Relaxed structures: Cmc21 Ca3Ti2O7(100) on Fd-3m Si(100)

1 cell of Ca3Ti2O7(100) on 2 of Si(100), with [001] along [001]; the film is strained by +0.6% and −0.1% in the plane and −0.1% along its normal. The learned potential PET-MAD placed the film on the substrate, for up to three pairs of terminations. DFT then relaxed up to 6 Å on each side of the interface, with the rest of the substrate held and the rest of the film rigid, and the same atoms of each slab alone.

The interface (12 Ca, 4 H, 28 O, 34 Si and 8 Ti atoms), relaxed in r2SCAN+rVV10:
86
Lattice="3.8403 3.8403 0 -3.8403 3.8403 0 0 0 56" pbc="T T F"
H -1.918 5.5 7.072
H 1.923 5.5 7.072
H -1.926 3.691 8.222
H 1.915 3.691 8.222
Si -1.92 2.223 8.446
Si 1.92 2.223 8.446
Si -0.001 1.895 9.737
Si -0.001 5.736 9.737
Si 0 3.818 11.093
Si 0 7.658 11.093
Si -1.921 3.842 12.449
Si 1.92 3.842 12.449
Si -1.92 1.92 13.804
Si 1.92 1.92 13.804
Si 0 1.92 15.162
Si 0 5.76 15.162
Si 0 0 16.519
Si 0 3.84 16.519
Si -1.92 3.84 17.877
Si 1.92 3.84 17.877
Si -1.92 1.92 19.235
Si 1.92 1.92 19.235
Si 0 1.92 20.593
Si 0 5.76 20.593
Si 0 0 21.95
Si 0 3.84 21.95
Si -1.92 3.84 23.308
Si 1.92 3.84 23.308
Si -1.92 1.92 24.666
Si 1.92 1.92 24.666
Si 0 5.756 25.985
Si 0 1.918 26.064
Si 0.013 3.891 27.381
Si -0.015 7.622 27.379
Si -1.922 3.834 28.705
Si 1.92 3.837 28.777
Si -1.35 1.94 29.991
Si 1.342 1.888 29.985
O 1.637 5.878 31.446
O -1.675 5.606 31.453
Ca 0.009 4.026 31.948
Ca 0.048 7.532 31.973
O -0.012 2.012 33.131
O 2.002 3.837 33.252
Ti -1.878 1.885 33.599
Ti 1.85 1.938 33.595
O -2.037 3.836 33.672
O -0.009 5.662 33.698
O -1.573 1.716 35.426
O 1.67 2.234 35.425
Ca -0.151 3.765 35.545
Ca -0.099 7.517 35.539
O -2.223 3.848 37.109
O -0.013 5.482 37.108
Ti -1.885 1.947 37.407
Ti -1.895 5.781 37.401
O -0.009 2.228 37.641
O 2.198 3.852 37.643
Ca -3.667 3.947 39.109
Ca 0.114 4.032 39.112
O -1.754 5.457 39.306
O 1.603 5.948 39.309
O 0.166 3.538 41.339
O 3.523 4.028 41.336
Ca -1.745 2.026 41.535
Ca 2.034 2.111 41.532
O -1.928 4.149 43.003
O 0.28 5.772 43.002
Ti -3.806 3.866 43.239
Ti 0.024 3.861 43.243
O -0.302 1.927 43.537
O 1.908 3.561 43.536
Ca 1.797 1.808 45.14
Ca 1.798 5.631 45.144
O -3.51 3.64 45.157
O -0.215 4.184 45.157
O -0.357 1.917 46.802
O 1.902 3.499 46.799
Ti 0.051 0.051 47.105
Ti 0.043 3.892 47.104
O -1.928 4.196 47.337
O 0.339 5.766 47.335
Ca -1.663 2.027 48.737
Ca 2.026 2.189 48.739
O 0.151 3.507 48.955
O 3.49 4.003 48.954

The strained slab of Cmc21 Ca3Ti2O7(100) alone (12 Ca, 28 O and 8 Ti atoms), relaxed in r2SCAN+rVV10:
48
Lattice="3.8403 3.8403 0 -3.8403 3.8403 0 0 0 30.72" pbc="T T F"
O -1.77 5.412 6.725
O 1.562 5.92 6.725
Ca -3.585 3.947 6.941
Ca 0.101 4.106 6.94
O -0.01 2.278 8.34
O 2.267 3.84 8.341
Ti -1.877 1.965 8.576
Ti 1.957 1.967 8.577
O -2.285 3.829 8.885
O -0.022 5.407 8.886
O -1.593 1.709 10.519
O 1.697 2.258 10.518
Ca -0.142 3.716 10.54
Ca -0.134 7.535 10.538
O -2.229 3.839 12.146
O -0.018 5.473 12.145
Ti -1.89 1.939 12.444
Ti -1.9 5.772 12.438
O -0.014 2.22 12.678
O 2.193 3.843 12.68
Ca -3.672 3.938 14.146
Ca 0.109 4.023 14.149
O -1.759 5.448 14.343
O 1.598 5.94 14.346
O 0.16 3.529 16.376
O 3.518 4.02 16.373
Ca -1.75 2.018 16.572
Ca 2.029 2.102 16.57
O -1.933 4.14 18.04
O 0.275 5.763 18.039
Ti -3.812 3.857 18.276
Ti 0.019 3.852 18.28
O -0.308 1.919 18.574
O 1.903 3.553 18.574
Ca 1.791 1.8 20.177
O -3.516 3.631 20.195
O -0.22 4.176 20.194
Ca 1.793 5.622 20.181
O -0.362 1.908 21.839
O 1.897 3.49 21.836
Ti -3.795 3.883 22.142
Ti 0.038 3.883 22.141
O -1.933 4.187 22.374
O 0.333 5.758 22.372
Ca -1.668 2.018 23.774
Ca 2.02 2.181 23.776
O 0.145 3.498 23.992
O 3.485 3.994 23.991
